Relaxed structures: Fd-3m MgAl2O4(110) on P-4m2 InGaP2(100) [zincblende (110)]

1 cell of MgAl2O4(110) on 2 of InGaP2(100), with [1-10] along [001]; the film is strained by +0.1% and −1.1% in the plane and +0.5% along its normal. The learned potential PET-MAD placed the film on the substrate, for up to three pairs of terminations. DFT then relaxed up to 6 Å on each side of the interface, with the rest of the substrate held and the rest of the film rigid, and the same atoms of each slab alone.

The interface (28 Al, 12 Ga, 12 In, 14 Mg, 56 O and 24 P atoms), relaxed in r2SCAN+rVV10:
146
Lattice="0 5.7092 0 -7.9693 0 0 0 0 57.6" pbc="T T F"
P -5.983 3.951 6.9
P -1.998 3.951 6.9
In -3.991 5.305 7.466
In -0.006 5.305 7.466
P -7.968 1.534 9.039
P -3.984 1.534 9.039
Ga -5.975 2.845 9.01
Ga -1.99 2.845 9.01
P -5.978 4.134 11.039
P -1.993 4.134 11.039
In -7.968 5.697 11.072
In -3.984 5.697 11.072
P -3.985 1.548 13.04
P 0 1.548 13.04
Ga -5.977 2.855 13.04
Ga -1.992 2.855 13.04
In -3.985 0 15.033
In 0 0 15.033
P -5.977 4.161 15.033
P -1.992 4.161 15.033
P -3.985 1.548 17.025
P 0 1.548 17.025
Ga -5.977 2.855 17.025
Ga -1.992 2.855 17.025
In -3.985 0 19.017
In 0 0 19.017
P -5.977 4.161 19.017
P -1.992 4.161 19.017
P -3.985 1.548 21.01
P 0 1.548 21.01
Ga -5.977 2.855 21.01
Ga -1.992 2.855 21.01
In -3.985 0 23.002
In 0 0 23.002
P -5.977 4.161 23.002
P -1.992 4.161 23.002
P -3.983 1.533 25.008
P -0.014 1.536 25.02
Ga -5.977 2.834 24.959
Ga -2.003 2.854 24.993
P -5.971 4.173 26.898
P -2.015 4.15 27.003
In -0.007 5.692 27.026
In -3.995 0.036 27.064
Ga -5.901 2.721 28.732
Ga -2.14 2.633 28.819
P -7.961 1.428 29.135
P -4.053 1.345 29.206
O -6.24 3.805 30.3
O -1.81 3.618 30.628
Al -7.925 3.582 30.703
Mg -6.962 0.796 31.726
Mg -4.933 3.715 31.778
O -0.137 4.951 31.918
O -0.093 2.383 32.049
Al -2.03 5.006 32.047
O -3.773 5.204 31.997
O -3.78 2.226 32.079
Al -2.027 2.355 32.112
O -1.979 0.819 33.079
Al -4.001 0.831 33.228
O -1.806 3.702 33.309
O -5.882 0.828 33.413
Al -7.894 3.691 33.425
O -6.035 3.698 33.465
Al -5.923 2.255 34.747
Mg -0.955 0.836 34.758
O -4.053 2.077 34.773
O -7.82 2.416 34.796
Mg -3.025 3.688 34.812
O -7.819 4.969 34.78
Al -5.922 5.124 34.751
O -4.05 5.298 34.758
O -5.838 0.835 36.033
O -6.034 3.691 36.033
Al -3.944 0.835 36.194
Al -7.928 3.689 36.193
O -2.049 0.836 36.354
O -1.853 3.689 36.354
Mg -6.929 0.836 37.627
O -3.844 2.101 37.626
Al -1.951 2.262 37.626
O -0.057 2.424 37.626
Mg -4.942 3.688 37.626
O -0.055 4.958 37.626
Al -1.952 5.117 37.626
O -3.847 5.275 37.626
O -2.05 0.836 38.899
O -1.853 3.689 38.898
Al -3.943 0.835 39.059
Al -7.928 3.689 39.06
O -5.837 0.834 39.219
O -6.034 3.69 39.219
Mg -0.957 0.833 40.492
O -4.04 2.103 40.492
Al -5.936 2.262 40.492
O -7.832 2.421 40.491
Mg -2.945 3.691 40.492
O -7.829 4.956 40.492
Al -5.936 5.117 40.492
O -4.042 5.278 40.492
O -5.838 0.835 41.764
O -6.034 3.691 41.764
Al -3.944 0.835 41.926
Al -7.928 3.689 41.925
O -2.049 0.836 42.085
O -1.853 3.689 42.085
Mg -6.929 0.836 43.358
O -3.844 2.101 43.357
Al -1.951 2.262 43.357
O -0.057 2.424 43.358
Mg -4.942 3.688 43.358
O -0.055 4.958 43.357
Al -1.952 5.117 43.358
O -3.847 5.275 43.357
O -2.05 0.836 44.63
O -1.853 3.689 44.63
Al -3.943 0.835 44.79
Al -7.928 3.689 44.791
O -5.837 0.834 44.951
O -6.034 3.69 44.951
Mg -0.983 0.834 46.245
O -4.048 2.085 46.216
Al -5.915 2.263 46.227
O -7.824 2.407 46.195
Mg -3.025 3.69 46.166
O -7.824 4.97 46.191
Al -5.914 5.117 46.226
O -4.045 5.297 46.215
O -5.856 0.835 47.508
Al -7.906 3.689 47.541
O -6.051 3.691 47.531
O -1.813 3.682 47.661
Al -3.994 0.841 47.764
O -2.035 0.843 47.923
Al -2.071 2.391 48.938
Al -2.073 4.991 48.923
O -3.829 2.189 49.007
O -0.135 2.337 49.035
O -0.155 5.04 48.997
O -3.826 5.198 48.996
Mg -6.925 0.821 49.072
Mg -4.989 3.699 49.348
Al -7.963 3.707 50.218
O -1.8 3.697 50.279
O -6.363 3.774 50.723

The strained slab of Fd-3m MgAl2O4(110) alone (28 Al, 14 Mg and 56 O atoms), relaxed in r2SCAN+rVV10:
98
Lattice="0 5.7092 0 -7.9693 0 0 0 0 33.6" pbc="T T F"
O -6.423 4.505 6.668
O -1.79 3.758 6.898
Al -7.964 3.823 7.018
Mg -6.827 0.583 7.933
Mg -5.013 3.759 7.876
O -0.03 2.286 7.954
O -3.854 2.206 8.106
Al -2.072 2.38 8.169
O -3.83 5.207 8.216
Al -2.098 4.982 8.312
O -0.241 5.017 8.363
O -2.058 0.875 9.243
Al -4.016 0.874 9.399
O -1.835 3.596 9.513
O -5.885 0.82 9.636
Al -7.932 3.692 9.669
O -6.072 3.684 9.654
Mg -0.995 0.825 10.916
O -4.071 2.074 10.944
Al -5.939 2.241 10.938
O -7.835 2.391 10.975
Mg -3.04 3.671 11.022
O -7.843 4.957 11.022
Al -5.924 5.111 10.952
O -4.051 5.288 10.964
O -5.847 0.82 12.23
O -6.043 3.676 12.231
Al -3.953 0.82 12.392
Al -7.937 3.675 12.391
O -2.058 0.821 12.551
O -1.862 3.674 12.552
Mg -6.939 0.821 13.824
O -3.853 2.086 13.823
Al -1.96 2.247 13.824
O -0.067 2.409 13.824
Mg -4.951 3.673 13.824
O -0.065 4.943 13.824
Al -1.961 5.102 13.824
O -3.857 5.26 13.823
O -2.059 0.821 15.096
O -1.862 3.674 15.096
Al -3.952 0.82 15.257
Al -7.938 3.674 15.258
O -5.846 0.82 15.417
O -6.043 3.675 15.417
Mg -0.967 0.818 16.69
O -4.049 2.088 16.689
Al -5.946 2.247 16.69
O -7.841 2.406 16.689
Mg -2.954 3.676 16.69
O -7.838 4.941 16.689
Al -5.945 5.102 16.689
O -4.051 5.263 16.69
O -5.847 0.82 17.962
O -6.043 3.676 17.962
Al -3.953 0.82 18.123
Al -7.937 3.675 18.122
O -2.058 0.821 18.283
O -1.862 3.674 18.283
Mg -6.939 0.821 19.556
O -3.853 2.086 19.555
Al -1.96 2.247 19.555
O -0.067 2.409 19.555
Mg -4.951 3.673 19.555
O -0.065 4.943 19.555
Al -1.961 5.102 19.555
O -3.857 5.26 19.555
O -2.059 0.821 20.828
O -1.862 3.674 20.828
Al -3.952 0.82 20.988
Al -7.938 3.674 20.989
O -5.846 0.82 21.149
O -6.043 3.675 21.148
Mg -0.992 0.819 22.442
O -4.057 2.07 22.413
Al -5.925 2.248 22.424
O -7.833 2.392 22.393
Mg -3.034 3.675 22.363
O -7.833 4.955 22.388
Al -5.923 5.102 22.424
O -4.054 5.282 22.413
O -5.866 0.82 23.706
Al -7.915 3.675 23.739
O -6.061 3.676 23.728
O -1.822 3.667 23.859
Al -4.003 0.826 23.962
O -2.044 0.828 24.12
Al -2.081 2.376 25.136
Al -2.082 4.976 25.121
O -3.838 2.174 25.205
O -0.144 2.322 25.232
O -0.164 5.025 25.194
O -3.836 5.183 25.194
Mg -6.934 0.806 25.269
Mg -4.999 3.684 25.546
Al -0.003 3.692 26.416
O -1.809 3.682 26.477
O -6.372 3.759 26.92

The interface (28 Al, 12 Ga, 12 In, 14 Mg, 56 O and 24 P atoms), relaxed in r2SCAN+rVV10:
146
Lattice="0 5.7092 0 -7.9693 0 0 0 0 57.6" pbc="T T F"
P -3.989 1.449 6.771
P -0.005 1.449 6.771
Ga -5.981 2.497 7.465
Ga -1.996 2.497 7.465
In -7.968 0.016 8.908
In -3.983 0.016 8.908
P -5.977 4.179 9.082
P -1.992 4.179 9.082
P -7.968 1.523 10.992
P -3.983 1.523 10.992
Ga -5.975 2.837 11.056
Ga -1.99 2.837 11.056
In -3.985 0 13.014
In 0 0 13.014
P -5.977 4.161 13.014
P -1.992 4.161 13.014
P -3.985 1.548 15.007
P 0 1.548 15.007
Ga -5.977 2.855 15.007
Ga -1.992 2.855 15.007
In -3.985 0 16.999
In 0 0 16.999
P -5.977 4.161 16.999
P -1.992 4.161 16.999
P -3.985 1.548 18.991
P 0 1.548 18.991
Ga -5.977 2.855 18.991
Ga -1.992 2.855 18.991
In -3.985 0 20.984
In 0 0 20.984
P -5.977 4.161 20.984
P -1.992 4.161 20.984
P -3.985 1.548 22.976
P 0 1.548 22.976
Ga -5.977 2.855 22.976
Ga -1.992 2.855 22.976
In -0.018 5.689 24.946
In -3.98 0.005 24.974
P -2.009 4.133 24.995
P -5.974 4.158 24.958
P -0.006 1.553 26.924
P -3.996 1.537 27.005
Ga -5.989 2.874 26.97
Ga -1.997 2.851 27.029
In -4.144 5.427 28.735
In -7.875 5.489 28.674
P -6.03 3.873 29.087
P -1.991 4.054 29.114
O -0.307 0.874 30.488
O -3.821 0.681 30.793
Al -1.98 0.662 30.862
Mg -0.991 3.525 31.849
Mg -6.958 0.74 31.921
O -2.163 2.002 32.092
O -5.801 2.228 32.132
O -5.81 4.938 32.148
O -2.116 5.106 32.143
Al -4.058 2.033 32.188
Al -4.055 5.097 32.221
O -4.016 3.566 33.209
O -3.833 0.716 33.443
Al -6.022 3.572 33.35
O -7.902 3.566 33.542
Al -1.951 0.714 33.559
O -0.091 0.72 33.601
Mg -5.046 0.717 34.948
O -1.873 1.994 34.915
Al -7.944 2.151 34.88
O -6.072 2.326 34.889
Mg -2.98 3.571 34.881
O -6.074 4.816 34.89
Al -7.945 4.991 34.877
O -1.872 5.148 34.923
O -0.085 0.718 36.162
O -7.858 3.571 36.162
Al -1.979 0.717 36.322
Al -5.964 3.571 36.323
O -3.873 0.716 36.483
O -4.069 3.572 36.483
Mg -6.962 0.715 37.755
O -2.076 1.985 37.755
Al -3.972 2.144 37.755
O -5.868 2.303 37.755
Mg -0.98 3.573 37.756
O -5.864 4.838 37.755
Al -3.971 4.998 37.755
O -2.078 5.16 37.755
O -3.873 0.717 39.027
O -4.07 3.573 39.028
Al -1.979 0.717 39.189
Al -5.963 3.571 39.188
O -0.085 0.717 39.348
O -7.858 3.571 39.349
Mg -4.965 0.718 40.621
O -1.88 1.983 40.62
Al -7.956 2.144 40.621
O -6.062 2.305 40.621
Mg -2.978 3.57 40.621
O -6.06 4.839 40.621
Al -7.957 4.999 40.621
O -1.883 5.157 40.62
O -0.085 0.718 41.893
O -7.858 3.571 41.893
Al -1.979 0.717 42.054
Al -5.964 3.571 42.055
O -3.873 0.716 42.214
O -4.069 3.572 42.214
Mg -6.962 0.715 43.487
O -2.076 1.985 43.486
Al -3.972 2.144 43.487
O -5.868 2.303 43.486
Mg -0.98 3.573 43.487
O -5.864 4.838 43.486
Al -3.971 4.998 43.486
O -2.078 5.16 43.487
O -3.873 0.717 44.759
O -4.07 3.573 44.759
Al -1.979 0.717 44.92
Al -5.963 3.571 44.919
O -0.085 0.717 45.08
O -7.858 3.571 45.08
Mg -5.045 0.717 46.295
O -1.875 1.997 46.32
O -6.066 2.324 46.344
O -6.068 4.822 46.345
O -1.875 5.144 46.324
Al -7.934 2.144 46.355
Mg -3.003 3.57 46.374
Al -7.936 4.999 46.356
O -7.877 3.572 47.637
Al -1.957 0.717 47.67
O -0.102 0.718 47.66
O -3.833 0.71 47.79
Al -6.014 3.577 47.893
O -4.055 3.579 48.052
Al -4.093 2.019 49.052
O -2.175 2.068 49.126
O -5.847 2.225 49.125
O -5.85 4.925 49.136
Al -4.092 5.128 49.067
Mg -0.976 3.558 49.201
O -2.155 5.074 49.164
Mg -7.01 0.726 49.477
Al -2.014 0.734 50.348
O -3.82 0.724 50.408
O -0.414 0.801 50.852
